Relaxed surfaces of Ga2SbAs (I-42d)

Miller indices refer to the conventional cell with roughly a = 5.9 Å, c = 11.7 Å. A slab's termination, or an adsorbate's site, needn't be the most stable one. Unless it was free, the lattice is the bulk crystal's, which may come from another functional.

A (110) slab (6 As, 12 Ga and 6 Sb atoms), relaxed in r2SCAN:
24
Lattice="7.2133 0 0 -2.3819 6.8086 0 0 0 24.9203" pbc="T T F"
Sb 2.499 3.324 6.916
As -2.326 6.794 7.058
Ga 2.768 5.816 7.677
Ga 0.204 2.315 7.768
Ga -1.321 5.942 9.155
Ga 3.555 2.714 9.3
As 5.928 3.47 9.321
Sb 3.514 0.068 9.403
Ga -0.013 2.689 11.326
As 2.34 3.461 11.349
Sb 7.144 0.039 11.398
Ga 2.289 5.927 11.593
Ga 3.48 2.522 13.328
Sb 5.953 3.444 13.522
As 3.531 0.056 13.571
Ga -1.204 6.093 13.595
Sb 2.323 3.472 15.517
As 7.118 0.065 15.6
Ga 2.364 6.119 15.62
Ga -0.13 2.537 15.765
Ga 3.959 2.411 17.243
Ga -0.987 5.72 17.152
As -1.136 3.389 17.862
Sb 1.308 6.728 18.004

A (102) slab (10 As, 20 Ga and 10 Sb atoms), relaxed in r2SCAN:
40
Lattice="5.9034 0 0 0 16.668 0 0 0 22.8181" pbc="T T F"
Sb 0.087 0.008 6.909
Sb 0.03 12.441 6.9
As 0.112 4.227 7.105
As 0.046 8.323 7.09
Ga 4.775 2.223 7.642
Ga 4.848 6.251 7.727
Ga 4.626 14.586 7.703
Ga 4.704 10.285 7.783
Ga 1.316 8.43 9.216
Ga 1.455 12.466 9.17
Sb 2.807 2.086 9.336
Ga 1.193 4.183 9.337
As 2.815 10.397 9.325
As 2.808 14.555 9.315
Ga 1.33 16.553 9.282
Sb 2.813 6.261 9.353
Sb 5.816 12.475 11.344
Ga 4.316 14.656 11.29
As 5.804 16.647 11.345
Ga 4.465 2.069 11.409
Ga 4.161 10.403 11.409
As 5.804 4.159 11.473
Ga 4.316 6.15 11.528
Sb 5.816 8.331 11.474
Sb 2.807 2.052 13.482
Ga 1.33 4.252 13.536
As 2.808 6.251 13.503
As 2.815 10.409 13.493
Sb 2.813 14.544 13.466
Ga 1.193 16.623 13.481
Ga 1.455 8.34 13.648
Ga 1.316 12.376 13.602
Ga 4.704 10.52 15.035
Ga 4.626 6.22 15.115
Ga 4.848 14.555 15.091
Ga 4.775 1.915 15.176
As 0.046 12.483 15.728
As 0.112 16.579 15.713
Sb 0.087 4.129 15.909
Sb 0.03 8.365 15.918

A (211) slab (8 As, 16 Ga and 8 Sb atoms), relaxed in r2SCAN with the first 12 atoms held:
32
Lattice="7.2133 0 0 -0.0338 11.0331 0 0 0 24.3252" pbc="T T F"
Sb 2.382 6.303 10.36
Ga 7.129 7.206 10.619
As 1.191 2.362 11.004
Ga 6.056 3.111 11.2
As 7.179 9.454 11.648
Ga 4.831 10.126 12.033
Sb 5.989 5.513 12.292
Ga 3.522 6.339 12.74
Sb 4.798 1.572 12.936
Ga 2.331 2.476 13.195
As 3.573 8.664 13.58
Ga 1.225 9.413 13.776
Sb 1.047 3.345 7.046
Sb 0.305 0.565 7.463
Ga 6.279 4.704 8.1
As 6.288 7.142 8.23
Ga 5.209 0.969 8.509
As 4.652 3.226 9.109
Ga 4.132 7.729 9.059
Ga 2.25 3.82 9.38
Sb 3.586 10.239 9.645
Ga 1.041 0.087 10.049
As 2.327 4.763 14.216
Ga 7.141 5.487 14.7
Sb 1.191 0.782 14.827
Ga 6.016 1.698 15.388
Ga 5.106 9.165 15.464
Sb 0.182 7.921 15.738
Ga 3.826 3.788 15.896
Ga 3.18 1.42 16.378
As 6.156 3.973 16.37
As 5.018 0.024 16.974

A (116) slab (12 As, 24 Ga and 12 Sb atoms), relaxed in r2SCAN with the first 16 atoms held:
48
Lattice="8.3486 0 0 0 13.8358 0 0 0 23.6413" pbc="T T F"
Sb 0 6.279 10.69
As 4.174 6.279 10.69
Sb 2.087 13.197 10.69
As 6.261 13.197 10.69
Ga 1.985 1.968 11.09
Ga 0.102 8.886 11.09
Ga 6.364 1.783 11.177
Ga 4.072 8.701 11.177
As 0 2.501 12.464
Sb 4.174 2.501 12.464
As 2.087 9.419 12.464
Sb 6.261 9.419 12.464
Ga 4.277 5.108 12.865
Ga 6.159 12.026 12.865
Ga 8.246 4.923 12.952
Ga 2.189 11.841 12.952
Sb 1.275 6.781 6.906
Sb 0.812 13.699 6.906
As 6.889 6.858 7.024
As 3.547 13.776 7.024
Ga 0.204 2.159 7.942
Ga 1.883 9.077 7.942
Ga 3.967 2.051 8.036
Ga 6.469 8.969 8.036
Sb 6.259 3.123 8.808
Sb 4.177 10.041 8.808
As 2.095 3.286 8.951
As 8.341 10.204 8.951
Ga 6.223 5.835 9.25
Ga 4.213 12.753 9.25
Ga 2.137 5.76 9.312
Ga 8.299 12.678 9.312
As 6.261 5.648 14.201
Sb 2.04 5.729 14.218
Sb 0.047 12.647 14.218
As 4.174 12.566 14.201
Ga 0.143 1.444 14.75
Ga 1.944 8.362 14.75
Ga 4.18 1.147 14.86
Ga 6.255 8.065 14.86
Ga 2.952 3.874 15.814
Ga 5.43 3.963 15.8
Ga 7.484 10.792 15.814
Ga 5.005 10.881 15.8
As 2.135 1.67 16.164
As 8.301 8.588 16.164
Sb 6.392 1.645 16.345
Sb 4.044 8.563 16.345
